Relaxed structures: Pm-3m BaZrO3(100) on I4/mmm Sr3Ti2O7(001)

4 cells of BaZrO3(100) on 5 of Sr3Ti2O7(001), with [001] along [2-10]; the film is strained by +3.8% and +3.8% in the plane and −1.6% along its normal. The learned potential PET-MAD placed the film on the substrate, for up to three pairs of terminations. DFT then relaxed up to 6 Å on each side of the interface, with the rest of the substrate held and the rest of the film rigid, and the same atoms of each slab alone.

The interface (20 Ba, 130 O, 30 Sr, 20 Ti and 20 Zr atoms), relaxed in r2SCAN+rVV10:
220
Lattice="3.896 7.7921 0 -7.7921 3.896 0 0 0 51.84" pbc="T T F"
O -3.9 3.893 6.559
O -0.004 3.893 6.559
O -3.9 7.789 6.559
O -0.004 7.789 6.559
O 3.892 7.789 6.559
Sr -1.94 1.952 6.76
Sr -5.836 5.848 6.76
Sr -1.94 5.848 6.76
Sr 1.956 5.848 6.76
Sr -1.94 9.744 6.76
O -0.001 1.946 8.508
Ti -7.787 3.898 8.468
O -5.845 3.894 8.508
Ti -3.891 3.898 8.468
O -1.949 3.894 8.508
Ti 0.005 3.898 8.468
O 1.947 3.894 8.508
O -3.897 5.842 8.508
O -0.001 5.842 8.508
Ti -3.891 7.794 8.468
O -1.949 7.79 8.508
Ti 0.005 7.794 8.468
O 1.947 7.79 8.508
O -3.897 9.738 8.508
O -0.001 9.738 8.508
Sr -1.943 1.949 10.491
O -3.898 3.894 10.476
O -0.002 3.894 10.476
Sr -5.839 5.845 10.491
Sr -1.943 5.845 10.491
Sr 1.953 5.845 10.491
O -3.898 7.79 10.476
O -0.002 7.79 10.476
O 3.894 7.79 10.476
Sr -1.943 9.741 10.491
Ti 0 0 12.445
O -3.896 1.948 12.416
O 0 1.948 12.416
O -5.844 3.896 12.416
Ti -3.896 3.896 12.445
O -1.948 3.896 12.416
Ti 0 3.896 12.445
O 1.948 3.896 12.416
O -3.896 5.844 12.416
O 0 5.844 12.416
Ti -3.896 7.792 12.445
O -1.948 7.792 12.416
Ti 0 7.792 12.445
O 1.948 7.792 12.416
O -3.896 9.74 12.416
Sr -1.948 1.948 14.213
Sr -5.844 5.844 14.213
Sr -1.948 5.844 14.213
Sr 1.948 5.844 14.213
Sr -1.948 9.74 14.213
O 0 0 14.402
O -3.896 3.896 14.402
O 0 3.896 14.402
O -3.896 7.792 14.402
O 0 7.792 14.402
O -1.948 1.948 16.688
O -5.844 5.844 16.688
O -1.948 5.844 16.688
O 1.948 5.844 16.688
O -1.948 9.74 16.688
Sr 0 0 16.877
Sr -3.896 3.896 16.877
Sr 0 3.896 16.877
Sr -3.896 7.792 16.877
Sr 0 7.792 16.877
Ti -1.948 1.948 18.645
Ti -5.844 5.844 18.645
Ti -1.948 5.844 18.645
Ti 1.948 5.844 18.645
Ti -1.948 9.74 18.645
O -3.896 1.948 18.674
O 0 1.948 18.674
O -5.844 3.896 18.674
O -1.948 3.896 18.674
O 1.948 3.896 18.674
O -3.896 5.844 18.674
O 0 5.844 18.674
O -1.948 7.792 18.674
O 1.948 7.792 18.674
O -3.896 9.74 18.674
O -5.844 5.845 20.532
Sr -3.881 3.907 20.622
Sr -0.017 3.882 20.621
Sr -3.91 7.809 20.621
Sr 0.001 7.791 20.646
Sr -3.885 11.671 20.622
O -1.98 1.94 20.651
O -1.914 5.855 20.651
O 1.939 5.877 20.651
O -1.938 9.707 20.651
O -0.006 1.92 22.427
O -5.813 3.891 22.426
O 1.917 3.904 22.427
O -3.888 5.878 22.427
Ti -5.846 5.843 22.512
O -3.837 1.928 22.619
Ti -1.938 1.862 22.616
Ti 1.862 5.832 22.618
Ti -1.961 5.923 22.613
O -0.055 5.869 22.62
O 1.929 7.736 22.616
O -1.921 7.85 22.623
Ti -1.869 9.751 22.614
O -1.947 3.901 22.735
O -3.892 9.741 22.735
Sr -0.056 3.647 24.332
Sr -7.542 3.84 24.332
Sr -3.839 4.145 24.33
O -5.844 5.844 24.335
Sr -4.144 7.846 24.329
O -1.613 1.638 24.61
O 1.642 5.511 24.61
O -2.284 6.153 24.612
O -1.637 10.077 24.611
Sr -0.015 7.795 24.784
O -0.06 3.015 26.748
O -4.77 7.848 26.749
Zr -1.236 1.302 26.782
Zr -5.198 2.663 26.782
O -6.913 3.833 26.752
O -3.838 4.771 26.752
Zr 1.303 5.132 26.782
Zr -2.664 6.489 26.782
O -3.167 1.922 26.862
O -0.725 5.866 26.859
O 1.926 7.062 26.869
O -1.918 8.515 26.852
Ba -5.846 5.853 28.448
O -1.047 1.192 28.793
O -5.089 2.831 28.794
O 1.193 4.934 28.791
O -2.839 6.598 28.793
Ba -1.942 3.899 28.865
Ba -0.004 7.797 28.887
Ba -3.899 9.749 28.866
Zr -0.946 0.966 30.854
O -2.958 1.969 30.856
Zr -4.86 2.953 30.854
O 0.006 2.959 30.873
O -6.857 3.896 30.87
O -3.899 4.824 30.868
Zr 0.962 4.843 30.854
O -0.931 5.813 30.853
Zr -2.953 6.832 30.854
O 1.976 6.852 30.851
O -4.826 7.783 30.869
O -1.974 8.722 30.858
O -0.972 0.972 32.906
O -4.868 2.92 32.906
Ba -1.946 3.894 32.906
O 0.976 4.868 32.906
Ba -5.842 5.842 32.906
O -2.92 6.816 32.906
Ba 0.002 7.79 32.906
Ba -3.894 9.738 32.906
Zr -0.972 0.972 34.971
O -2.92 1.946 34.971
Zr -4.868 2.92 34.971
O 0.002 2.92 34.971
O -6.816 3.894 34.971
O -3.894 4.868 34.971
Zr 0.976 4.868 34.971
O -0.972 5.842 34.971
Zr -2.92 6.816 34.971
O 1.95 6.816 34.971
O -4.868 7.79 34.971
O -1.946 8.764 34.971
O -0.972 0.972 37.035
O -4.868 2.92 37.035
Ba -1.946 3.894 37.035
O 0.976 4.868 37.035
Ba -5.842 5.842 37.035
O -2.92 6.816 37.035
Ba 0.002 7.79 37.035
Ba -3.894 9.738 37.035
Zr -0.972 0.972 39.1
O -2.92 1.946 39.1
Zr -4.868 2.92 39.1
O 0.002 2.92 39.1
O -6.816 3.894 39.1
O -3.894 4.868 39.1
Zr 0.976 4.868 39.1
O -0.972 5.842 39.1
Zr -2.92 6.816 39.1
O 1.95 6.816 39.1
O -4.868 7.79 39.1
O -1.946 8.764 39.1
O -0.978 0.966 41.148
O -4.874 2.914 41.148
Ba -1.942 3.9 41.11
O 0.97 4.862 41.148
Ba -5.838 5.848 41.11
O -2.926 6.81 41.148
Ba 0.006 7.796 41.11
Ba -3.89 9.744 41.11
O -2.922 1.946 43.248
O 0.001 2.919 43.247
O -6.818 3.894 43.248
O -3.896 4.867 43.247
O -0.974 5.843 43.248
O 1.949 6.815 43.247
O -4.87 7.79 43.248
O -1.947 8.763 43.247
Zr -0.966 0.982 43.283
Zr -4.862 2.93 43.283
Zr 0.983 4.878 43.283
Zr -2.914 6.826 43.283
Ba -1.932 3.916 45.055
Ba -5.828 5.864 45.055
Ba 0.016 7.812 45.055
Ba -3.88 9.76 45.055
O -0.989 0.951 45.277
O -4.886 2.899 45.277
O 0.959 4.847 45.277
O -2.938 6.795 45.277

The strained slab of Pm-3m BaZrO3(100) alone (20 Ba, 60 O and 20 Zr atoms), relaxed in r2SCAN+rVV10:
100
Lattice="3.896 7.7921 0 -7.7921 3.896 0 0 0 32" pbc="T T F"
Zr -0.999 1.048 6.794
O -2.878 1.909 6.783
O -0.01 2.867 6.782
Zr -4.895 2.995 6.794
O -6.774 3.857 6.783
O -3.905 4.815 6.782
Zr 0.949 4.943 6.794
O -0.93 5.805 6.783
O 1.939 6.762 6.782
Zr -2.946 6.891 6.794
O -4.826 7.753 6.783
O -1.958 8.711 6.782
Ba -1.966 3.939 8.625
Ba -5.862 5.887 8.624
Ba -0.018 7.835 8.624
Ba -3.914 9.783 8.625
O -0.957 0.937 8.729
O -4.853 2.885 8.73
O 0.991 4.832 8.729
O -2.905 6.782 8.73
Zr -0.987 1.001 10.821
O -2.909 1.937 10.815
Zr -4.883 2.948 10.821
O 0 2.909 10.816
O -6.805 3.885 10.815
O -3.895 4.858 10.816
Zr 0.961 4.897 10.821
O -0.961 5.833 10.816
Zr -2.935 6.844 10.821
O 1.948 6.805 10.815
O -4.857 7.781 10.816
O -1.947 8.754 10.816
O -0.971 0.972 12.856
O -4.867 2.92 12.856
Ba -1.945 3.894 12.856
O 0.977 4.868 12.856
Ba -5.841 5.842 12.856
O -2.919 6.816 12.856
Ba 0.003 7.79 12.856
Ba -3.893 9.738 12.856
Zr -0.971 0.972 14.921
O -2.919 1.946 14.921
Zr -4.867 2.92 14.921
O 0.003 2.92 14.921
O -6.815 3.894 14.921
O -3.893 4.868 14.921
Zr 0.977 4.868 14.921
O -0.971 5.842 14.921
Zr -2.919 6.816 14.921
O 1.951 6.816 14.921
O -4.867 7.79 14.921
O -1.945 8.764 14.921
O -0.971 0.972 16.985
O -4.867 2.92 16.985
Ba -1.945 3.894 16.985
O 0.977 4.868 16.985
Ba -5.841 5.842 16.985
O -2.919 6.816 16.985
Ba 0.003 7.79 16.985
Ba -3.893 9.738 16.985
Zr -0.971 0.972 19.05
O -2.919 1.946 19.05
Zr -4.867 2.92 19.05
O 0.003 2.92 19.05
O -6.815 3.894 19.05
O -3.893 4.868 19.05
Zr 0.977 4.868 19.05
O -0.971 5.842 19.05
Zr -2.919 6.816 19.05
O 1.951 6.816 19.05
O -4.867 7.79 19.05
O -1.945 8.764 19.05
O -0.976 0.966 21.098
O -4.872 2.914 21.098
Ba -1.94 3.9 21.06
O 0.972 4.862 21.098
Ba -5.836 5.848 21.06
O -2.924 6.81 21.098
Ba 0.008 7.796 21.06
Ba -3.888 9.744 21.06
Zr -0.964 0.982 23.233
O -2.92 1.946 23.198
Zr -4.86 2.93 23.233
O 0.002 2.919 23.197
O -6.816 3.894 23.198
O -3.894 4.867 23.197
Zr 0.984 4.878 23.233
O -0.972 5.842 23.198
Zr -2.912 6.826 23.233
O 1.95 6.815 23.197
O -4.868 7.79 23.198
O -1.946 8.763 23.197
Ba -1.931 3.916 25.005
Ba -5.827 5.864 25.005
Ba 0.017 7.812 25.005
Ba -3.879 9.76 25.005
O -0.988 0.951 25.227
O -4.884 2.899 25.227
O 0.96 4.847 25.227
O -2.936 6.795 25.227

The interface (20 Ba, 130 O, 30 Sr, 20 Ti and 20 Zr atoms), relaxed in r2SCAN+rVV10:
220
Lattice="3.896 7.7921 0 -7.7921 3.896 0 0 0 51.84" pbc="T T F"
O -3.9 3.893 6.506
O -0.004 3.893 6.506
O -3.9 7.789 6.506
O -0.004 7.789 6.506
O 3.892 7.789 6.506
Sr -1.94 1.952 6.706
Sr -5.836 5.848 6.706
Sr -1.94 5.848 6.706
Sr 1.956 5.848 6.706
Sr -1.94 9.744 6.706
Ti -7.787 3.898 8.415
Ti -3.891 3.898 8.415
Ti 0.005 3.898 8.415
Ti -3.891 7.794 8.415
Ti 0.005 7.794 8.415
O -0.001 1.946 8.455
O -5.845 3.894 8.454
O -1.949 3.894 8.454
O 1.947 3.894 8.454
O -3.897 5.842 8.455
O -0.001 5.842 8.455
O -1.949 7.79 8.454
O 1.947 7.79 8.454
O -3.897 9.738 8.455
O -0.001 9.738 8.455
Sr -1.943 1.949 10.437
O -3.898 3.894 10.422
O -0.002 3.894 10.422
Sr -5.839 5.845 10.437
Sr -1.943 5.845 10.437
Sr 1.953 5.845 10.437
O -3.898 7.79 10.422
O -0.002 7.79 10.422
O 3.894 7.79 10.422
Sr -1.943 9.741 10.437
Ti 0 0 12.392
O -3.896 1.948 12.362
O 0 1.948 12.362
O -5.844 3.896 12.362
Ti -3.896 3.896 12.392
O -1.948 3.896 12.362
Ti 0 3.896 12.392
O 1.948 3.896 12.362
O -3.896 5.844 12.362
O 0 5.844 12.362
Ti -3.896 7.792 12.392
O -1.948 7.792 12.362
Ti 0 7.792 12.392
O 1.948 7.792 12.362
O -3.896 9.74 12.362
Sr -1.948 1.948 14.16
Sr -5.844 5.844 14.16
Sr -1.948 5.844 14.16
Sr 1.948 5.844 14.16
Sr -1.948 9.74 14.16
O 0 0 14.349
O -3.896 3.896 14.349
O 0 3.896 14.349
O -3.896 7.792 14.349
O 0 7.792 14.349
O -1.948 1.948 16.635
O -5.844 5.844 16.635
O -1.948 5.844 16.635
O 1.948 5.844 16.635
O -1.948 9.74 16.635
Sr 0 0 16.823
Sr -3.896 3.896 16.823
Sr 0 3.896 16.823
Sr -3.896 7.792 16.823
Sr 0 7.792 16.823
O -3.896 1.948 18.621
Ti -1.948 1.948 18.592
O 0 1.948 18.621
O -5.844 3.896 18.621
O -1.948 3.896 18.621
O 1.948 3.896 18.621
Ti -5.844 5.844 18.592
O -3.896 5.844 18.621
Ti -1.948 5.844 18.592
O 0 5.844 18.621
Ti 1.948 5.844 18.592
O -1.948 7.792 18.621
O 1.948 7.792 18.621
O -3.896 9.74 18.621
Ti -1.948 9.74 18.592
Sr 0.002 0.005 20.529
O -5.829 5.847 20.537
O -1.972 1.962 20.562
Sr -3.904 3.917 20.573
Sr -0.014 3.892 20.559
O -1.954 5.83 20.61
O 1.937 5.837 20.558
Sr -3.897 7.812 20.571
Sr 0.019 7.788 20.565
O -1.928 9.73 20.569
O -0.03 1.96 22.411
O 1.951 3.91 22.429
O -5.805 3.918 22.477
Ti -5.873 5.934 22.537
O 1.951 7.741 22.469
O -3.862 9.723 22.528
O 0.024 9.691 22.495
Ti -1.865 9.757 22.547
Ti -1.983 1.935 22.557
O -2.025 3.883 22.641
O -0.017 5.798 22.585
Ti 1.929 5.806 22.557
O -3.911 5.905 22.569
Ti -1.967 5.883 22.576
O -1.916 7.801 22.57
Sr -7.73 3.874 24.039
Sr -0.251 3.767 24.384
Sr -4.066 4.195 24.387
O -6.049 5.915 24.416
Sr 0.146 7.662 24.391
Sr -3.771 8.009 24.39
O -1.837 1.701 24.483
O 1.996 5.751 24.5
O -1.811 9.871 24.488
O -2.01 5.907 24.556
O -1.023 3.499 26.923
O -4.734 4.868 26.932
O 0.478 7.373 26.904
O -3.374 8.739 26.909
Ba -0.7 9.966 27.042
Ba -0.708 0.684 27.08
Ba 1.615 4.46 27.117
Ba -2.297 6.139 27.156
O 0.656 2.21 28.829
O -2.309 1.427 28.901
O -6.231 3.211 28.871
Zr -1.354 3.368 28.941
Zr -5.241 5.215 28.861
O 2.545 6.273 28.853
Zr -3.368 9.139 28.907
O -0.291 5.301 29.037
O -4.371 7.158 29.013
Zr 0.536 7.234 28.951
O -1.367 8.171 29.038
O -3.161 4.297 29.139
Ba -0.35 0.397 31.037
Ba -4.279 2.34 31.035
O -1.139 3.23 31.007
O -5.236 5.134 30.992
O 0.695 7.282 31.009
O -3.342 9.096 30.998
Ba 1.585 4.234 31.059
Ba -2.368 6.239 31.051
O -2.292 1.335 33.054
O 0.63 2.308 33.054
O -6.188 3.283 33.054
Zr -1.318 3.283 33.054
O -3.266 4.256 33.054
Zr -5.214 5.231 33.054
O -0.344 5.231 33.054
O 2.578 6.205 33.054
O -4.24 7.179 33.054
Zr 0.63 7.179 33.054
O -1.318 8.153 33.054
Zr -3.266 9.127 33.054
Ba -0.344 0.36 35.119
Ba -4.24 2.308 35.119
O -1.318 3.283 35.119
Ba 1.604 4.256 35.119
O -5.214 5.231 35.119
Ba -2.292 6.205 35.119
O 0.63 7.179 35.119
O -3.266 9.127 35.119
O -2.292 1.335 37.184
O 0.63 2.308 37.184
O -6.188 3.283 37.184
Zr -1.318 3.283 37.184
O -3.266 4.256 37.184
Zr -5.214 5.231 37.184
O -0.344 5.231 37.184
O 2.578 6.205 37.184
O -4.24 7.179 37.184
Zr 0.63 7.179 37.184
O -1.318 8.153 37.184
Zr -3.266 9.127 37.184
Ba -0.344 0.36 39.249
Ba -4.24 2.308 39.249
O -1.318 3.283 39.249
Ba 1.604 4.256 39.249
O -5.214 5.231 39.249
Ba -2.292 6.205 39.249
O 0.63 7.179 39.249
O -3.266 9.127 39.249
O -2.282 1.338 41.29
O 0.645 2.3 41.291
O -6.178 3.286 41.29
Zr -1.355 3.283 41.283
O -3.251 4.248 41.291
Zr -5.251 5.231 41.283
O -0.334 5.234 41.29
O 2.593 6.196 41.291
O -4.23 7.182 41.29
Zr 0.594 7.179 41.283
O -1.303 8.144 41.291
Zr -3.303 9.127 41.283
O -1.271 3.288 43.378
O -5.167 5.236 43.378
O 0.677 7.184 43.378
O -3.219 9.132 43.378
Ba -0.411 0.357 43.484
Ba -4.308 2.305 43.484
Ba 1.537 4.253 43.484
Ba -2.36 6.201 43.484
O -2.26 1.375 45.328
O 0.689 2.292 45.325
O -6.156 3.323 45.328
Zr -1.419 3.263 45.315
O -3.207 4.24 45.325
Zr -5.315 5.211 45.315
O -0.312 5.271 45.328
O 2.637 6.188 45.325
O -4.208 7.219 45.328
Zr 0.529 7.159 45.315
O -1.259 8.136 45.325
Zr -3.367 9.107 45.315

The strained slab of Pm-3m BaZrO3(100) alone (20 Ba, 60 O and 20 Zr atoms), relaxed in r2SCAN+rVV10:
100
Lattice="3.896 7.7921 0 -7.7921 3.896 0 0 0 32" pbc="T T F"
O -1.167 3.595 6.799
O -5.375 4.918 6.8
O 0.469 6.867 6.8
O -3.115 9.439 6.799
Ba -0.178 0.28 6.982
Ba -4.413 2.396 6.982
Ba 1.431 4.345 6.981
Ba -2.127 6.124 6.982
O -2.296 1.336 8.656
O -4.245 7.179 8.656
O 0.626 2.309 8.802
Zr -1.331 3.268 8.775
O -3.271 4.257 8.802
Zr -5.208 5.252 8.775
O 2.573 6.206 8.803
Zr 0.636 7.2 8.776
O -1.323 8.153 8.803
Zr -3.279 9.112 8.776
O -6.193 3.282 8.984
O -0.349 5.23 8.984
Ba -0.335 0.36 10.932
Ba -4.254 2.319 10.932
O -1.352 3.222 10.884
Ba 1.59 4.267 10.932
O -5.189 5.29 10.884
Ba -2.283 6.204 10.932
O 0.655 7.239 10.884
O -3.301 9.066 10.884
O -2.295 1.337 12.937
O 0.627 2.31 12.937
O -6.191 3.284 12.937
Zr -1.321 3.284 12.937
O -3.269 4.258 12.937
Zr -5.217 5.233 12.937
O -0.347 5.233 12.937
O 2.575 6.207 12.937
O -4.243 7.181 12.937
Zr 0.627 7.181 12.937
O -1.321 8.155 12.937
Zr -3.269 9.129 12.937
Ba -0.347 0.362 15.002
Ba -4.243 2.311 15.002
O -1.321 3.284 15.002
Ba 1.601 4.258 15.002
O -5.217 5.233 15.002
Ba -2.295 6.207 15.002
O 0.627 7.181 15.002
O -3.269 9.129 15.002
O -2.295 1.337 17.067
O 0.627 2.31 17.067
O -6.191 3.284 17.067
Zr -1.321 3.284 17.067
O -3.269 4.258 17.067
Zr -5.217 5.233 17.067
O -0.347 5.233 17.067
O 2.575 6.207 17.067
O -4.243 7.181 17.067
Zr 0.627 7.181 17.067
O -1.321 8.155 17.067
Zr -3.269 9.129 17.067
Ba -0.347 0.362 19.131
Ba -4.243 2.311 19.131
O -1.321 3.284 19.131
Ba 1.601 4.258 19.131
O -5.217 5.233 19.131
Ba -2.295 6.207 19.131
O 0.627 7.181 19.131
O -3.269 9.129 19.131
O -2.285 1.34 21.172
O 0.642 2.302 21.173
O -6.181 3.288 21.172
Zr -1.358 3.285 21.166
O -3.254 4.25 21.173
Zr -5.254 5.233 21.166
O -0.337 5.236 21.172
O 2.59 6.198 21.173
O -4.233 7.184 21.172
Zr 0.591 7.181 21.166
O -1.306 8.146 21.173
Zr -3.306 9.129 21.166
O -1.274 3.29 23.26
O -5.17 5.238 23.26
O 0.674 7.186 23.26
O -3.222 9.134 23.26
Ba -0.414 0.359 23.367
Ba -4.311 2.307 23.367
Ba 1.534 4.255 23.367
Ba -2.363 6.203 23.367
O -2.263 1.377 25.211
O 0.686 2.294 25.208
O -6.159 3.325 25.211
Zr -1.422 3.265 25.198
O -3.21 4.242 25.208
Zr -5.318 5.213 25.198
O -0.315 5.273 25.211
O 2.634 6.19 25.208
O -4.211 7.221 25.211
Zr 0.526 7.161 25.198
O -1.262 8.138 25.208
Zr -3.37 9.109 25.198
